Relaxed structures: 4H SiC(11-20) on I41/amd SrCu2O2(100)

1 cell of SiC(11-20) on 1 of SrCu2O2(100), with [1-100] along [010]; the film is strained by +1.8% and −2.3% in the plane and +0.0% along its normal. The learned potential PET-MAD placed the film on the substrate, for up to three pairs of terminations. DFT then relaxed up to 6 Å on each side of the interface, with the rest of the substrate held and the rest of the film rigid, and the same atoms of each slab alone.

The interface (48 C, 28 Cu, 28 O, 48 Si and 14 Sr atoms), relaxed in r2SCAN+rVV10:
166
Lattice="5.4182 0 0 0 9.8326 0 0 0 50.4" pbc="T T F"
Cu 5.415 0.547 7.156
O 5.417 2.386 7.614
Sr 2.707 2.336 7.739
Sr 0.001 4.889 7.716
Cu 1.364 8.477 7.681
Cu 4.051 8.473 7.685
O 2.704 4.696 7.751
O 0 7.284 7.859
O 2.708 9.695 7.861
Cu 2.71 5.971 9.029
Cu 0 1.541 9.323
O 2.71 2.389 10.415
Cu 1.355 3.643 10.407
Cu 4.063 3.644 10.407
O 0 4.889 10.443
O 2.712 7.276 10.35
Sr 5.417 7.349 10.407
Sr 2.709 9.758 10.432
O 5.416 0.026 10.458
Cu 0.001 1.19 11.848
Cu 2.71 6.097 11.751
O 2.709 0.013 13.146
O 0 2.471 13.146
Sr 2.709 2.458 13.146
Sr 0 4.916 13.146
O 2.709 4.903 13.146
O 0 7.361 13.146
Cu 1.355 8.604 13.146
Cu 4.064 8.604 13.146
Cu 0 1.229 14.501
Cu 2.709 6.145 14.501
Sr 2.709 0 15.855
O 2.709 2.445 15.855
Cu 1.355 3.687 15.855
Cu 4.064 3.687 15.855
O 0 4.929 15.855
Sr 0 7.374 15.855
O 2.709 7.388 15.855
O 0 9.819 15.855
Cu 0 1.229 17.21
Cu 2.709 6.145 17.21
O 2.709 0.013 18.564
O 0 2.471 18.564
Sr 2.709 2.458 18.564
Sr 0 4.916 18.564
O 2.709 4.903 18.564
O 0 7.361 18.564
Cu 1.355 8.604 18.564
Cu 4.064 8.604 18.564
Cu 5.406 1.147 19.83
Cu 2.696 5.973 20.087
O 2.728 2.346 21.195
Cu 1.372 3.61 21.222
Cu 4.071 3.615 21.219
O 0.011 4.847 21.191
Sr 0 7.292 21.234
Sr 2.718 9.682 21.225
O 5.36 9.756 21.199
O 2.661 7.194 21.486
Cu 0.042 1.311 22.38
Cu 2.789 6.27 23.098
O 0.223 2.654 23.586
O 5.257 7.462 23.593
Sr 2.746 2.532 23.854
Sr 0.075 5.041 23.995
Cu 0.88 8.791 24.267
O 3.028 5.086 24.582
O 1.943 0.413 24.845
Cu 3.951 7.733 24.887
Cu 5.398 1.374 24.967
Si 2.577 4.892 26.248
Si 2.674 0.012 26.316
C 2.696 8.022 26.325
C 2.632 3.094 26.386
C 0.888 5.567 26.406
C 4.399 0.653 26.459
Si 1.012 7.32 26.522
Si 4.254 2.421 26.683
C 3.575 5.533 27.79
Si 3.589 7.384 27.847
Si 5.38 0.026 27.889
C 1.74 0.613 27.854
Si 1.742 2.475 27.868
C 5.388 3.113 27.932
Si 5.365 4.967 27.858
C 5.381 8.008 27.886
Si 2.663 0.018 29.401
C 4.463 0.61 29.434
C 2.657 3.072 29.426
Si 2.666 4.934 29.374
C 0.865 5.528 29.422
Si 0.884 7.384 29.436
C 2.68 7.987 29.407
Si 4.455 2.476 29.465
C 1.752 0.608 30.948
C 3.581 5.523 30.933
Si 3.58 7.389 30.948
Si 5.373 0.019 30.96
Si 1.757 2.476 30.958
C 5.381 3.08 30.972
Si 5.382 4.94 30.953
C 5.379 7.993 30.957
Si 2.664 0.021 32.492
C 4.461 0.607 32.492
Si 4.466 2.475 32.491
C 2.669 3.073 32.492
Si 2.674 4.936 32.492
C 0.876 5.522 32.492
Si 0.872 7.391 32.491
C 2.67 7.99 32.492
Si 5.373 0.021 34.028
C 1.752 0.607 34.028
Si 1.757 2.475 34.028
C 5.378 3.073 34.029
Si 5.383 4.936 34.029
C 3.586 5.522 34.029
Si 3.582 7.391 34.028
C 5.379 7.99 34.029
Si 2.664 0.021 35.566
C 4.461 0.607 35.566
Si 4.466 2.475 35.565
C 2.669 3.073 35.566
Si 2.674 4.936 35.566
C 0.876 5.522 35.566
Si 0.872 7.391 35.565
C 2.67 7.99 35.566
Si 5.373 0.021 37.102
C 1.752 0.607 37.102
Si 1.757 2.475 37.102
C 5.378 3.073 37.103
Si 5.383 4.936 37.103
C 3.586 5.522 37.103
Si 3.582 7.391 37.102
C 5.379 7.99 37.103
Si 2.667 0.021 38.635
C 4.463 0.61 38.638
Si 4.468 2.476 38.642
C 2.671 3.076 38.634
Si 2.671 4.937 38.636
C 0.874 5.526 38.639
Si 0.87 7.392 38.641
C 2.666 7.992 38.634
Si 5.386 0.02 40.158
C 1.768 0.605 40.17
Si 1.757 2.47 40.152
C 5.374 3.072 40.185
Si 5.369 4.936 40.159
C 3.569 5.521 40.172
Si 3.58 7.388 40.153
C 5.381 7.988 40.185
Si 2.687 0.025 41.743
C 4.461 0.623 41.724
C 2.688 3.09 41.716
Si 2.648 4.941 41.743
C 0.874 5.541 41.725
C 2.647 8.008 41.717
Si 4.469 2.477 41.768
Si 0.867 7.395 41.769
Si 1.561 2.375 42.984
Si 5.178 4.82 43.015
Si 3.775 7.293 42.985
Si 0.157 9.735 43.015
C 1.748 0.655 43.183
C 3.587 5.573 43.182
C 5.397 3.1 43.257
C 5.359 8.015 43.26

The strained slab of 4H SiC(11-20) alone (48 C and 48 Si atoms), relaxed in r2SCAN+rVV10:
96
Lattice="5.4182 0 0 0 9.8326 0 0 0 30.24" pbc="T T F"
C 2.681 3.093 6.634
C 2.662 8.009 6.633
C 4.449 0.658 6.731
C 0.894 5.574 6.731
Si 4.28 2.379 6.922
Si 2.495 4.824 6.866
Si 1.063 7.295 6.922
Si 2.849 9.739 6.867
Si 1.768 2.475 8.132
Si 3.575 7.391 8.132
Si 5.39 0.025 8.172
C 1.753 0.617 8.181
C 5.401 3.087 8.199
Si 5.372 4.941 8.172
C 3.591 5.533 8.18
C 5.36 8.004 8.199
Si 2.681 0.006 9.749
C 4.481 0.599 9.749
C 2.665 3.061 9.73
Si 2.663 4.922 9.749
C 0.863 5.515 9.749
C 2.679 7.978 9.73
Si 4.47 2.464 9.756
Si 0.874 7.38 9.755
Si 5.377 0.012 11.28
C 1.757 0.602 11.275
Si 1.764 2.468 11.271
C 5.383 3.069 11.282
Si 5.385 4.928 11.28
C 3.587 5.518 11.275
Si 3.579 7.384 11.271
C 5.378 7.985 11.282
Si 2.667 0.012 12.815
C 4.464 0.598 12.815
Si 4.469 2.467 12.815
C 2.671 3.065 12.815
Si 2.677 4.928 12.815
C 0.879 5.514 12.815
Si 0.875 7.383 12.814
C 2.672 7.982 12.815
Si 5.376 0.012 14.352
C 1.755 0.598 14.352
Si 1.76 2.467 14.352
C 5.38 3.065 14.352
Si 5.386 4.928 14.352
C 3.588 5.514 14.352
Si 3.584 7.383 14.351
C 5.381 7.982 14.352
Si 2.667 0.012 15.889
C 4.464 0.598 15.889
Si 4.469 2.467 15.889
C 2.671 3.065 15.889
Si 2.677 4.928 15.889
C 0.879 5.514 15.889
Si 0.875 7.383 15.888
C 2.672 7.982 15.889
Si 5.376 0.012 17.426
C 1.755 0.598 17.426
Si 1.76 2.467 17.426
C 5.38 3.065 17.426
Si 5.386 4.928 17.426
C 3.588 5.514 17.426
Si 3.584 7.383 17.425
C 5.381 7.982 17.426
Si 2.67 0.012 18.958
C 4.466 0.601 18.962
Si 4.471 2.468 18.965
C 2.674 3.068 18.957
Si 2.674 4.929 18.959
C 0.877 5.517 18.962
Si 0.872 7.384 18.964
C 2.669 7.983 18.958
Si 5.389 0.012 20.482
C 1.771 0.596 20.494
Si 1.76 2.462 20.475
C 5.376 3.063 20.509
Si 5.372 4.928 20.482
C 3.572 5.513 20.495
Si 3.583 7.379 20.476
C 5.384 7.979 20.508
C 4.463 0.615 22.048
C 2.69 3.082 22.039
C 0.877 5.532 22.048
C 2.65 7.999 22.041
Si 2.69 0.017 22.066
Si 4.471 2.468 22.091
Si 2.651 4.933 22.066
Si 0.869 7.386 22.093
Si 1.564 2.367 23.307
Si 5.181 4.811 23.338
Si 3.778 7.285 23.309
Si 0.16 9.726 23.338
C 1.751 0.646 23.506
C 3.59 5.565 23.505
C 5.399 3.092 23.58
C 5.362 8.007 23.583
